Relaxed point defects in Sb2SnSeGa4 (I-4)

Each is one defect in a periodic cell, named by the atoms that it adds and removes. Nearby atoms may have rearranged, and its site needn't be the most stable one. Unless it was free, the lattice is the bulk crystal's, which may come from another functional.

One Se vacancy (Ga24Sb12Se5Sn6, charge +2), relaxed in r2SCAN:
47
Lattice="3.0525 -9.1575 -5.9952 3.0525 9.1575 -5.9952 9.1575 -3.0525 5.9952" pbc="T T T"
Sb 6.053 -2.962 -8.994
Ga 4.547 -4.596 -7.496
Ga 7.658 -1.401 -7.496
Ga 4.544 1.511 -7.499
Sn 6.077 -6.028 -5.986
Sb 9.114 -2.985 -5.962
Sn 5.998 -0.016 -6.011
Ga 7.843 1.281 -4.822
Ga 4.316 4.829 -4.809
Ga 4.634 -7.663 -4.527
Ga 7.618 -4.582 -4.493
Ga 13.631 -4.492 -4.521
Ga 4.627 -1.601 -4.483
Ga 10.781 -1.547 -4.499
Se 6.126 -9.134 -3.007
Sb 3.053 -6.114 -3.024
Sb 9.205 -6.09 -2.991
Se 6.115 -3.084 -3.01
Se 12.198 -3.04 -2.993
Sb 2.974 -0.105 -2.997
Sb 9.16 -0.049 -3.003
Se 12.208 3.004 -3.003
Ga 10.784 -10.558 -1.477
Ga 7.677 -7.689 -1.503
Ga 4.61 -4.568 -1.519
Ga 10.717 -4.5 -1.459
Ga 7.595 -1.633 -1.493
Ga 10.668 1.583 -1.547
Ga 1.454 -1.672 -1.441
Ga 4.29 1.277 -1.2
Ga 7.897 4.835 -1.193
Sn 9.174 -9.171 -0.012
Sb 6.179 -6.082 -0.049
Sb 12.202 -6.108 -0.002
Sn 3.135 -3.079 -0.007
Sn 9.155 -3.057 0.002
Sb 6.124 -0.065 0.035
Sb 12.112 -0.044 -0.039
Sn 9.182 2.994 0.018
Ga 10.63 -7.629 1.458
Ga 7.722 -4.609 1.508
Ga 4.516 -1.528 1.543
Ga 10.584 -1.525 1.525
Ga 7.666 1.509 1.49
Sb 6.198 -2.987 3.008
Se 9.191 0.039 2.989
Sb 9.16 -3.059 5.982

One Se vacancy (Ga24Sb12Se5Sn6, charge -2), loosely relaxed in r2SCAN:
47
Lattice="3.0525 -9.1575 -5.9952 3.0525 9.1575 -5.9952 9.1575 -3.0525 5.9952" pbc="T T T"
Sb 6.149 -2.983 -9.012
Ga 4.639 -4.623 -7.51
Ga 7.69 -1.46 -7.398
Ga 4.606 1.499 -7.399
Sn 6.322 -6.228 -6.276
Sb 9.257 -3.147 -6.092
Sb 3.066 -3.086 -6.003
Sn 6.138 0.024 -5.865
Sn 6.048 6.052 -5.875
Sb 8.984 2.956 -5.779
Sb 3.166 3.112 -5.807
Ga 4.749 -7.605 -4.612
Ga 7.585 -4.594 -4.615
Ga 13.579 -4.512 -4.571
Ga 4.58 -1.55 -4.467
Ga 10.733 -1.576 -4.549
Ga 4.923 4.413 -4.074
Ga 7.244 1.612 -4.027
Se 6.126 -9.136 -2.989
Sb 3.126 -6.104 -3.003
Sb 9.099 -6.132 -3.001
Se 6.097 -3.11 -3.006
Se 12.208 3.005 -2.953
Se 12.186 -3.016 -2.921
Sb 3.07 -0.004 -2.872
Sb 9.14 -0.027 -2.949
Sb 9.159 6.097 -2.919
Ga 5.065 1.929 -2.206
Ga 7.19 4.213 -2.103
Ga 10.724 -10.547 -1.557
Ga 10.66 -4.559 -1.476
Ga 7.54 -7.656 -1.389
Ga 4.602 -4.524 -1.386
Ga 1.458 -1.617 -1.42
Ga 7.59 -1.6 -1.446
Ga 10.684 1.561 -1.377
Sb 5.997 0.09 -0.171
Sn 9.004 3.19 -0.172
Sb 12.186 -12.162 0.003
Sn 9.16 -9.14 0.005
Sn 9.135 -3.098 0.04
Ga 4.583 -1.5 1.441
Ga 7.619 1.542 1.358
Ga 10.653 -7.638 1.509
Ga 7.623 -4.622 1.517
Ga 10.672 -1.566 1.489
Se 9.184 0.054 2.906

One Se vacancy (Ga24Sb12Se5Sn6, charge -3, atomic moments summing to 0.6 μB), loosely relaxed in r2SCAN:
47
Lattice="3.0525 -9.1575 -5.9952 3.0525 9.1575 -5.9952 9.1575 -3.0525 5.9952" pbc="T T T"
Sb 6.197 -3.052 -9.037
Ga 4.65 -4.634 -7.504
Ga 7.68 -1.493 -7.391
Ga 4.566 1.474 -7.398
Sn 6.297 -6.236 -6.221
Sb 9.269 -3.149 -6.07
Sb 3.07 -3.078 -6.01
Sb 15.247 -3.016 -5.971
Sn 6.155 0.045 -5.885
Sb 3.158 3.132 -5.854
Sn 6.022 6.064 -5.875
Sb 8.999 2.96 -5.828
Ga 4.727 -7.599 -4.562
Ga 7.577 -4.578 -4.604
Ga 13.612 -4.565 -4.558
Ga 4.585 -1.518 -4.491
Ga 10.694 -1.545 -4.526
Ga 7.148 1.754 -4.066
Ga 5.014 4.305 -4.105
Se 6.132 -9.153 -2.973
Sb 3.094 -6.095 -2.97
Sb 9.124 -6.128 -3.024
Se 6.09 -3.085 -3.01
Se 12.189 -3.035 -2.954
Sb 9.07 0.041 -2.995
Se 12.202 3.022 -2.977
Sb 3.095 0.039 -2.874
Sb 9.15 6.048 -2.903
Ga 5.107 1.954 -2.1
Ga 7.144 4.163 -2.068
Ga 10.718 -10.586 -1.544
Ga 10.667 -4.555 -1.49
Ga 7.59 -1.57 -1.454
Ga 7.563 -7.644 -1.415
Ga 4.6 -4.493 -1.382
Ga 1.482 -1.585 -1.45
Ga 10.658 1.557 -1.404
Sn 9.01 3.186 -0.157
Sb 5.994 0.069 -0.115
Sn 9.155 -9.15 0.003
Sn 9.141 -3.08 0.021
Ga 7.657 1.515 1.367
Ga 10.65 -7.633 1.501
Ga 7.62 -4.618 1.485
Ga 10.696 -1.555 1.465
Ga 4.59 -1.538 1.469
Se 9.196 0.027 2.931

One Sb vacancy (Ga24Sb11Se6Sn6, charge +3), relaxed in r2SCAN:
47
Lattice="3.0525 -9.1575 -5.9952 3.0525 9.1575 -5.9952 9.1575 -3.0525 5.9952" pbc="T T T"
Sb 6.148 -3.052 -8.905
Se 9.234 -0.022 -8.918
Sb 6.076 3.045 -8.864
Ga 4.489 -4.638 -7.466
Ga 7.667 -1.433 -7.39
Ga 4.537 1.432 -7.372
Sn 6.083 -6.152 -6.112
Sb 9.097 -3.116 -5.975
Sb 9.182 3.005 -5.998
Sn 12.231 -0.097 -5.858
Sn 6.106 -0.005 -5.931
Sn 6.094 6.121 -5.884
Ga 7.501 -4.634 -4.483
Ga 4.638 -1.609 -4.521
Ga 10.665 -1.639 -4.482
Ga 7.593 1.546 -4.495
Ga 4.596 4.546 -4.472
Ga 4.895 -7.42 -4.2
Ga 13.433 -4.813 -4.243
Sb 3.058 0.065 -3.095
Sb 9.158 -6.113 -2.994
Se 6.076 -3.079 -2.989
Sb 9.165 -0.005 -2.997
Se 6.111 3.072 -3.017
Se 12.186 -3.068 -2.937
Ga 10.436 -10.4 -1.795
Ga 1.784 -1.812 -1.778
Ga 10.664 -4.536 -1.451
Ga 7.597 -1.585 -1.502
Ga 4.635 1.575 -1.539
Ga 10.751 1.571 -1.522
Ga 7.561 4.596 -1.532
Ga 7.712 -7.725 -1.426
Ga 4.621 -4.501 -1.414
Sn 9.186 3.119 -0.179
Sb 6.15 0.059 -0.057
Sb 12.182 -6.12 -0.002
Sn 9.129 -3.04 -0.033
Sb 12.195 0.026 0.01
Ga 7.718 -4.629 1.415
Ga 10.574 -1.479 1.417
Ga 4.549 -1.389 1.416
Ga 7.702 1.624 1.414
Ga 10.704 -7.671 1.488
Se 9.196 -6.145 2.927
Sb 6.073 -3.089 2.863
Se 9.132 0.053 2.919

One Sb vacancy (Ga24Sb11Se6Sn6, charge -3), relaxed in r2SCAN:
47
Lattice="3.0525 -9.1575 -5.9952 3.0525 9.1575 -5.9952 9.1575 -3.0525 5.9952" pbc="T T T"
Sb 6.05 -2.861 -9.182
Ga 4.615 -4.508 -7.594
Ga 7.638 -1.488 -7.503
Ga 4.549 1.452 -7.547
Sn 6.04 -6.048 -6.009
Sb 9.151 -3.091 -6.015
Sn 6.037 -0.034 -6.003
Ga 4.614 -7.971 -4.801
Ga 13.753 -4.185 -4.802
Ga 7.56 1.537 -4.585
Ga 4.594 4.681 -4.641
Ga 7.565 -4.588 -4.502
Ga 10.741 -1.536 -4.536
Ga 4.522 -1.502 -4.428
Sb 3.11 -6.265 -3.179
Se 12.199 2.902 -3.118
Se 6.092 3.083 -3.099
Se 6.209 -9.218 -2.971
Sb 9.202 -6.12 -2.98
Se 12.104 -3.062 -2.965
Se 6.08 -3.04 -2.978
Sb 9.103 -0.021 -3.026
Sb 9.23 5.974 -2.889
Sb 2.99 0.111 -2.837
Ga 10.693 1.599 -1.594
Ga 7.786 -7.876 -1.466
Ga 4.422 -4.497 -1.549
Ga 4.624 1.706 -1.48
Ga 7.587 4.425 -1.506
Ga 10.653 -4.49 -1.396
Ga 7.602 -1.562 -1.408
Ga 10.997 -11.741 -0.81
Ga 1.186 -0.473 -0.732
Sn 9.439 -9.526 -0.128
Sb 6.112 -6.155 -0.116
Sn 2.851 -2.753 -0.123
Sb 12.206 0.012 -0.088
Sb 12.185 -6.127 0.018
Sn 9.24 3.084 -0.015
Sn 9.117 -3.045 0.117
Sb 6.111 0.064 0.056
Ga 10.577 -7.754 1.403
Ga 7.662 -4.738 1.499
Ga 4.598 -1.605 1.521
Ga 10.643 -1.414 1.523
Ga 7.825 1.532 1.491
Se 9.25 0.095 2.995

One Sb vacancy (Ga24Sb11Se6Sn6, charge +1), relaxed in r2SCAN:
47
Lattice="3.0525 -9.1575 -5.9952 3.0525 9.1575 -5.9952 9.1575 -3.0525 5.9952" pbc="T T T"
Sb 6.126 -3.06 -8.931
Se 9.196 -0.038 -8.929
Sb 6.052 3.066 -8.906
Ga 4.482 -4.671 -7.492
Ga 7.631 -1.463 -7.385
Ga 4.552 1.45 -7.394
Sn 6.115 -6.154 -6.123
Sn 12.454 -0.327 -6.053
Sb 9.105 -3.125 -5.978
Sn 6.065 -0.023 -5.922
Ga 4.622 4.655 -4.587
Ga 7.52 -4.649 -4.464
Ga 4.602 -1.612 -4.482
Ga 10.742 -1.608 -4.544
Ga 7.596 1.549 -4.548
Ga 13.425 -4.808 -4.273
Ga 4.867 -7.431 -4.238
Sb 9.195 0.006 -3.054
Se 6.118 3.11 -3.089
Sb 9.185 -6.142 -2.973
Se 6.099 -3.07 -2.983
Sb 3.039 0.029 -3.022
Se 12.187 -3.077 -2.934
Ga 4.663 1.589 -1.6
Ga 10.765 1.615 -1.588
Ga 7.569 4.584 -1.567
Ga 7.663 -1.566 -1.492
Ga 7.766 -7.825 -1.432
Ga 10.666 -4.544 -1.412
Ga 4.502 -4.397 -1.423
Ga 1.045 -0.966 -1.396
Sn 9.154 3.067 -0.171
Sb 6.105 -6.139 -0.077
Sn 2.815 -2.737 -0.078
Sb 6.156 0.06 -0.057
Sb 12.18 -6.155 0.017
Sn 9.144 -3.044 0.031
Sb 12.2 0.054 -0.034
Ga 7.653 -4.655 1.432
Ga 10.663 -1.47 1.44
Ga 4.534 -1.444 1.414
Ga 10.589 -7.692 1.454
Ga 7.743 1.541 1.476
Se 9.165 -6.081 2.936
Sb 6.117 -3.06 2.932
Se 9.178 -0.051 2.976
Ga 8.107 -2.01 4.55

One Sb vacancy (Ga24Sb11Se6Sn6, charge -1), relaxed in r2SCAN:
47
Lattice="3.0525 -9.1575 -5.9952 3.0525 9.1575 -5.9952 9.1575 -3.0525 5.9952" pbc="T T T"
Se 9.122 -0.092 -8.962
Sb 6.042 3.011 -9.046
Sb 6.141 -3.046 -8.93
Ga 4.532 -4.689 -7.48
Ga 7.683 -1.529 -7.371
Ga 4.537 1.509 -7.427
Sn 12.385 -0.341 -6.068
Sn 6.076 -0.014 -5.973
Sb 3.084 3.146 -5.986
Sn 5.8 -6.407 -5.947
Sb 9.066 -3.212 -5.888
Ga 4.011 -8.193 -4.637
Ga 14.285 -4.098 -4.565
Ga 7.39 -4.806 -4.472
Ga 10.746 -1.656 -4.471
Ga 4.575 -1.586 -4.518
Ga 7.582 1.528 -4.515
Ga 4.684 4.668 -4.494
Sb 9.169 -6.149 -2.959
Se 6.07 -3.066 -2.995
Sb 3.036 0.033 -3.005
Sb 9.208 0.034 -2.997
Se 6.155 3.091 -2.988
Se 12.254 -3.047 -2.929
Ga 7.695 -7.878 -1.485
Ga 4.468 -4.475 -1.518
Ga 10.694 -4.496 -1.458
Ga 7.637 -1.539 -1.47
Ga 4.571 1.621 -1.491
Ga 10.755 1.687 -1.514
Ga 1.047 -0.993 -1.381
Ga 7.658 4.57 -1.449
Sb 6.083 -6.154 -0.083
Sn 2.879 -2.788 -0.086
Sb 12.156 -6.159 -0.014
Sn 9.148 -3.028 0.02
Sb 6.209 0.154 -0.01
Sn 9.474 3.365 0.032
Ga 10.545 -7.693 1.429
Ga 7.633 -4.639 1.416
Ga 4.552 -1.411 1.438
Ga 10.668 -1.446 1.446
Ga 7.882 1.713 1.458
Se 9.143 -6.079 2.902
Sb 6.111 -3.049 2.954
Se 9.189 -0.021 2.961
Ga 8.125 -2.018 4.558

One Sb vacancy (Ga24Sb11Se6Sn6, charge +2, atomic moments summing to 0.4 μB), relaxed in r2SCAN:
47
Lattice="3.0525 -9.1575 -5.9952 3.0525 9.1575 -5.9952 9.1575 -3.0525 5.9952" pbc="T T T"
Sb 6.147 -3.05 -8.919
Se 9.212 -0.027 -8.937
Sb 6.058 3.044 -8.899
Ga 4.48 -4.645 -7.495
Ga 7.654 -1.44 -7.383
Ga 4.541 1.445 -7.381
Sn 6.094 -6.144 -6.132
Sb 9.112 -3.11 -5.973
Sn 12.306 -0.177 -5.958
Sn 6.081 -0.01 -5.92
Ga 7.506 -4.634 -4.488
Ga 4.61 -1.614 -4.501
Ga 10.711 -1.617 -4.493
Ga 7.6 1.541 -4.517
Ga 4.63 4.592 -4.513
Ga 4.863 -7.435 -4.251
Ga 13.453 -4.795 -4.27
Sb 3.041 0.054 -3.072
Sb 9.162 -6.118 -2.996
Se 6.078 -3.079 -2.991
Sb 9.179 -0.001 -3.011
Se 6.12 3.082 -3.042
Se 12.193 -3.074 -2.929
Ga 10.803 -10.771 -1.576
Ga 4.641 1.574 -1.569
Ga 7.724 -7.766 -1.454
Ga 7.614 -1.582 -1.498
Ga 1.415 -1.437 -1.537
Ga 10.758 1.601 -1.548
Ga 7.571 4.589 -1.545
Ga 4.573 -4.485 -1.433
Ga 10.661 -4.545 -1.434
Sn 9.172 3.099 -0.165
Sb 6.148 0.059 -0.059
Sb 6.125 -6.155 -0.038
Sb 12.175 -6.142 0.007
Sn 9.136 -3.038 -0.007
Sn 2.977 -2.931 0.024
Sb 12.205 0.053 -0.011
Ga 7.694 -4.643 1.421
Ga 10.614 -1.459 1.419
Ga 4.556 -1.412 1.429
Ga 7.71 1.588 1.442
Ga 10.64 -7.678 1.478
Se 9.182 -6.115 2.934
Sb 6.091 -3.083 2.888
Se 9.151 0.015 2.934

One Sb vacancy (Ga24Sb11Se6Sn6, charge -2, atomic moments summing to 0.6 μB), loosely relaxed in r2SCAN:
47
Lattice="3.0525 -9.1575 -5.9952 3.0525 9.1575 -5.9952 9.1575 -3.0525 5.9952" pbc="T T T"
Sb 6.1 -3.007 -9.025
Se 9.16 -0.097 -8.961
Ga 4.57 -4.641 -7.497
Ga 4.557 1.497 -7.482
Ga 7.659 -1.545 -7.42
Sn 12.378 -0.311 -6.055
Sn 6.075 -0.022 -5.994
Sb 3.081 3.108 -6.018
Sn 5.851 -6.316 -5.936
Sb 9.085 -3.186 -5.92
Ga 4.126 -8.283 -4.782
Ga 14.183 -4.013 -4.67
Ga 7.43 -4.74 -4.48
Ga 10.723 -1.626 -4.48
Ga 4.558 -1.549 -4.502
Ga 7.578 1.525 -4.534
Ga 4.661 4.649 -4.529
Sb 3.049 -6.208 -3.132
Sb 9.171 -6.141 -2.966
Se 6.074 -3.047 -2.993
Sb 9.183 0.033 -2.989
Sb 3.034 0.061 -2.957
Se 6.143 3.089 -3.021
Sb 9.172 6.082 -2.994
Se 12.205 -3.048 -2.949
Ga 4.456 -4.512 -1.555
Ga 7.707 -7.866 -1.485
Ga 7.623 -1.538 -1.451
Ga 4.578 1.673 -1.479
Ga 10.736 1.675 -1.506
Ga 10.677 -4.493 -1.443
Ga 7.655 4.512 -1.443
Ga 1.103 -0.876 -1.2
Sb 6.095 -6.152 -0.079
Sn 2.905 -2.821 -0.089
Sb 12.161 -6.144 -0.006
Sn 9.131 -3.036 0.047
Sb 6.176 0.133 0.006
Sn 9.426 3.296 0.07
Ga 10.557 -7.689 1.448
Ga 7.641 -4.658 1.464
Ga 4.566 -1.455 1.467
Ga 10.66 -1.451 1.465
Ga 7.861 1.648 1.48
Se 9.158 -6.088 2.948
Se 9.188 -0.027 3
Ga 8.094 -2.062 4.659

One Sn vacancy (Ga24Sb12Se6Sn5, charge -4), loosely relaxed in r2SCAN:
47
Lattice="3.0525 -9.1575 -5.9952 3.0525 9.1575 -5.9952 9.1575 -3.0525 5.9952" pbc="T T T"
Sb 6.061 -2.891 -8.817
Sb 6.124 2.951 -8.797
Ga 4.513 -4.582 -7.417
Ga 7.192 -1.01 -6.979
Ga 4.932 1.155 -6.897
Sn 6.065 -6.105 -5.97
Sb 9.015 -2.975 -6.023
Sb 3.08 3.109 -5.998
Sb 3.14 -2.961 -5.874
Sn 12.237 -0.041 -5.94
Sb 9.095 2.878 -5.939
Ga 5.079 -0.986 -5.091
Ga 7.1 0.991 -5.08
Ga 7.594 -4.586 -4.486
Ga 13.644 -4.596 -4.509
Ga 10.733 -1.665 -4.5
Ga 4.65 -7.65 -4.438
Ga 4.526 4.71 -4.417
Sb 3.173 0.027 -3.187
Sb 9.07 -0.022 -3.184
Se 6.172 -9.142 -2.99
Sb 9.191 -6.143 -2.999
Se 6.158 -3.115 -2.989
Se 12.223 -3.117 -2.988
Se 6 3.131 -3.023
Sb 9.141 6.096 -3.014
Ga 1.653 -1.551 -1.558
Ga 7.653 -1.633 -1.556
Ga 10.632 1.531 -1.565
Ga 10.708 -10.669 -1.451
Ga 7.658 -7.706 -1.468
Ga 10.738 -4.579 -1.471
Ga 4.546 1.64 -1.53
Ga 7.457 4.568 -1.49
Ga 4.722 -4.563 -1.436
Sb 6.126 0.006 -0.099
Sn 9.123 3.084 -0.092
Sn 3.096 -3.074 0.002
Sn 9.178 -3.061 -0.013
Sb 0.06 -0.047 -0.001
Ga 7.646 -4.652 1.418
Ga 7.691 1.511 1.425
Ga 10.737 -7.672 1.54
Ga 10.647 -1.457 1.456
Ga 4.54 -1.446 1.454
Se 9.199 -6.118 2.984
Se 9.133 0.007 2.994

One Sn vacancy (Ga24Sb12Se6Sn5, charge +2), relaxed in r2SCAN:
47
Lattice="3.0525 -9.1575 -5.9952 3.0525 9.1575 -5.9952 9.1575 -3.0525 5.9952" pbc="T T T"
Sb 6.078 -3.032 -9.06
Se 9.081 0.033 -8.994
Ga 4.601 -4.655 -7.57
Ga 7.223 -1.137 -7.479
Ga 5.062 1.048 -7.415
Sn 6.113 -6.079 -6.048
Sb 8.972 -2.837 -6.027
Sb 3.276 2.811 -6.029
Sn 6.084 6.117 -5.998
Ga 4.663 -7.618 -4.568
Ga 13.65 -4.551 -4.563
Ga 7.566 -4.518 -4.577
Ga 10.759 -1.527 -4.558
Ga 4.643 4.527 -4.551
Ga 4.283 -1.796 -4.253
Ga 7.908 1.812 -4.192
Sb 9.151 -6.075 -3.069
Sb 3.086 -6.148 -3.007
Se 12.274 -3.071 -3.003
Se 6.084 -3.032 -3.014
Se 12.214 3.032 -3.004
Se 6.114 3.082 -2.965
Sb 9.197 -0.09 -2.899
Sb 3.037 0.073 -2.918
Ga 7.62 -7.699 -1.564
Ga 10.698 -4.49 -1.56
Ga 10.733 -10.592 -1.524
Ga 4.531 -4.496 -1.514
Ga 1.456 -1.594 -1.444
Ga 7.554 -1.613 -1.402
Ga 10.828 1.502 -1.425
Ga 4.663 1.605 -1.424
Ga 7.573 4.645 -1.442
Sn 9.169 -9.137 -0.056
Sb 12.186 -6.155 -0.118
Sb 6.094 -6.103 -0.109
Sb 12.193 -12.171 -0.013
Sn 9.151 -3.108 -0.006
Sn 9.159 3.043 -0.039
Sb 6.078 -0.013 0.051
Ga 10.642 -1.534 1.434
Ga 10.616 -7.644 1.505
Ga 7.659 -4.628 1.503
Ga 4.464 -1.508 1.506
Ga 7.697 1.506 1.458
Se 9.189 0.001 2.933
Sb 6.096 -3.021 2.992

One Sn vacancy (Ga24Sb12Se6Sn5, charge -2), relaxed in r2SCAN:
47
Lattice="3.0525 -9.1575 -5.9952 3.0525 9.1575 -5.9952 9.1575 -3.0525 5.9952" pbc="T T T"
Sb 5.921 -2.97 -8.885
Sb 6.243 3.018 -8.861
Ga 4.437 -4.683 -7.497
Ga 6.443 -1.229 -6.788
Ga 5.613 1.26 -6.843
Sn 6.072 -6.107 -6.062
Sb 8.841 -2.817 -6.09
Sn 12.203 -0.048 -5.989
Sb 3.28 2.934 -6.05
Sb 9.2 2.993 -5.976
Ga 4.914 -1.605 -4.756
Ga 7.247 1.514 -4.766
Ga 7.588 -4.578 -4.577
Ga 10.647 -1.625 -4.573
Ga 4.731 -7.649 -4.475
Ga 13.598 -4.527 -4.539
Ga 4.556 4.676 -4.439
Sb 3.231 -0.057 -3.158
Sb 9.044 0.032 -3.164
Sb 9.183 -6.128 -3.068
Se 12.141 -3.08 -3.057
Se 6.178 -9.103 -2.995
Se 6.18 -3.115 -2.971
Se 6.056 3.156 -2.995
Ga 10.714 -4.558 -1.56
Ga 10.707 1.489 -1.556
Ga 10.742 -10.647 -1.467
Ga 7.669 -7.685 -1.529
Ga 1.636 -1.559 -1.514
Ga 7.665 -1.574 -1.527
Ga 4.59 1.609 -1.542
Ga 7.486 4.673 -1.461
Ga 4.705 -4.503 -1.411
Sb 6.117 0.008 -0.074
Sn 9.142 3.077 -0.077
Sb 12.145 -6.164 0.035
Sn 9.197 -3.069 -0.048
Sn 3.095 -3.04 0.046
Sb 0.068 -0.008 0.006
Ga 10.753 -1.552 1.387
Ga 7.708 1.491 1.409
Ga 7.686 -4.583 1.465
Ga 4.523 -1.402 1.487
Ga 10.62 -7.714 1.573
Se 9.162 -0.07 2.918
Se 9.188 -6.098 3.006
Sb 6.094 -3.01 2.989

One Sn vacancy (Ga24Sb12Se6Sn5, charge +1, atomic moments summing to 0.5 μB), loosely relaxed in r2SCAN:
47
Lattice="3.0525 -9.1575 -5.9952 3.0525 9.1575 -5.9952 9.1575 -3.0525 5.9952" pbc="T T T"
Sb 6.06 -3.068 -9.015
Se 9.109 0.001 -8.994
Sb 6.13 2.934 -8.927
Ga 4.501 -4.635 -7.505
Ga 7.256 -1.177 -7.453
Ga 5.04 0.919 -7.264
Sn 6.079 -6.062 -6.027
Sb 3.082 -3.015 -5.998
Sb 8.99 -2.868 -5.981
Sb 3.229 2.814 -6.005
Sn 6.085 6.099 -6.016
Ga 4.714 -1.188 -4.831
Ga 4.661 -7.64 -4.543
Ga 13.674 -4.568 -4.542
Ga 7.519 -4.499 -4.523
Ga 10.766 -1.518 -4.519
Ga 4.636 4.526 -4.54
Ga 7.877 1.787 -4.195
Sb 9.119 -6.086 -3.054
Se 6.054 -2.996 -3.073
Se 12.288 -3.11 -2.958
Sb 3.049 0.045 -3.037
Se 12.212 3.016 -2.998
Sb 9.17 -0.104 -2.87
Se 6.091 3.076 -2.945
Ga 4.56 -4.47 -1.566
Ga 10.718 -10.627 -1.502
Ga 7.619 -7.725 -1.54
Ga 10.694 -4.557 -1.521
Ga 1.516 -1.584 -1.51
Ga 4.553 1.575 -1.456
Ga 7.498 -1.695 -1.443
Ga 10.813 1.501 -1.422
Ga 7.574 4.633 -1.438
Sb 6.081 -6.113 -0.108
Sn 9.199 -9.135 -0.016
Sn 9.146 -3.1 -0.014
Sb 0.014 0.004 -0.026
Sb 6.055 -0.021 -0.003
Sn 9.154 3.039 -0.01
Ga 7.642 1.502 1.443
Ga 10.684 -7.637 1.529
Ga 7.666 -4.641 1.498
Ga 4.478 -1.521 1.482
Ga 10.588 -1.513 1.48
Sb 6.092 -3.039 2.988
Se 9.118 0.02 2.957

One Sn vacancy (Ga24Sb12Se6Sn5, charge -3, atomic moments summing to 0.6 μB), loosely relaxed in r2SCAN:
47
Lattice="3.0525 -9.1575 -5.9952 3.0525 9.1575 -5.9952 9.1575 -3.0525 5.9952" pbc="T T T"
Sb 6.055 -2.934 -8.84
Sb 6.134 2.98 -8.824
Ga 4.5 -4.593 -7.428
Ga 7.045 -0.991 -6.99
Ga 5.059 1.086 -6.989
Sn 6.072 -6.099 -5.987
Sb 9.007 -2.944 -6.019
Sn 12.229 -0.023 -5.965
Sb 3.125 3.04 -5.984
Sb 3.119 -2.979 -5.874
Sb 9.097 2.899 -5.944
Ga 5.061 -1.096 -4.977
Ga 7.139 1.064 -4.974
Ga 4.656 -7.635 -4.45
Ga 7.582 -4.564 -4.503
Ga 13.665 -4.594 -4.517
Ga 10.75 -1.643 -4.506
Ga 4.57 4.672 -4.43
Sb 3.162 0.016 -3.158
Sb 9.087 -0.023 -3.159
Se 6.129 -9.134 -2.975
Sb 9.182 -6.118 -3.005
Se 6.157 -3.082 -2.996
Se 12.247 -3.119 -2.985
Se 6.037 3.096 -3.03
Ga 10.67 1.506 -1.572
Ga 10.705 -10.664 -1.463
Ga 7.634 -7.693 -1.495
Ga 10.743 -4.57 -1.481
Ga 1.629 -1.555 -1.547
Ga 7.654 -1.62 -1.542
Ga 4.558 1.633 -1.532
Ga 7.488 4.584 -1.51
Ga 4.712 -4.544 -1.442
Sb 6.115 0.005 -0.084
Sn 9.139 3.068 -0.069
Sn 3.089 -3.065 0.002
Sn 9.177 -3.068 -0.013
Sb 0.058 -0.027 -0.003
Ga 7.643 -4.646 1.42
Ga 7.677 1.51 1.431
Ga 10.704 -7.664 1.533
Ga 10.641 -1.479 1.464
Ga 4.504 -1.428 1.46
Se 9.182 -6.115 2.986
Sb 6.082 -3.039 2.964
Se 9.13 0.008 2.988

One Ga vacancy (Ga23Sb12Se6Sn6, charge -3), loosely relaxed in r2SCAN:
47
Lattice="3.0525 -9.1575 -5.9952 3.0525 9.1575 -5.9952 9.1575 -3.0525 5.9952" pbc="T T T"
Sb 6.081 -2.979 -8.922
Sb 6.096 3.03 -8.891
Ga 4.54 -4.619 -7.445
Ga 7.544 -1.318 -7.315
Ga 4.693 1.321 -7.226
Sn 6.065 -6.121 -5.965
Sb 9.134 -3.067 -6.029
Sb 3.08 -3.017 -5.956
Sn 12.206 -0.039 -5.998
Sn 6.11 6.046 -6.022
Sb 3.066 9.115 -6.016
Sb 8.998 2.825 -5.895
Sn 6.604 0.429 -5.531
Ga 4.827 -1.406 -4.662
Ga 4.591 -7.649 -4.47
Ga 7.58 -4.573 -4.512
Ga 13.649 -4.609 -4.545
Ga 10.745 -1.62 -4.485
Ga 4.582 4.598 -4.446
Sb 9.062 0.026 -3.264
Sb 3.084 0.007 -3.064
Se 6.126 -9.161 -3.017
Sb 9.169 -6.125 -2.998
Se 6.144 -3.068 -2.998
Se 12.256 -3.119 -2.996
Se 6.015 3.069 -3.026
Ga 7.699 -1.54 -1.574
Ga 10.627 1.496 -1.603
Ga 10.678 -10.668 -1.492
Ga 10.71 -4.529 -1.487
Ga 1.562 -1.604 -1.526
Ga 4.569 1.647 -1.507
Ga 7.505 4.485 -1.549
Ga 7.602 -7.658 -1.442
Ga 4.714 -4.585 -1.425
Sb 6.11 0.005 -0.079
Sn 9.141 3.036 -0.104
Sn 9.135 -3.056 -0.03
Sb 12.19 0.023 -0.013
Ga 7.601 -4.68 1.34
Ga 4.515 -1.504 1.418
Ga 7.673 1.52 1.428
Ga 10.665 -7.658 1.492
Ga 10.62 -1.505 1.457
Sb 6.084 -3.086 2.936
Se 9.165 -6.12 2.953
Se 9.135 0.002 2.984
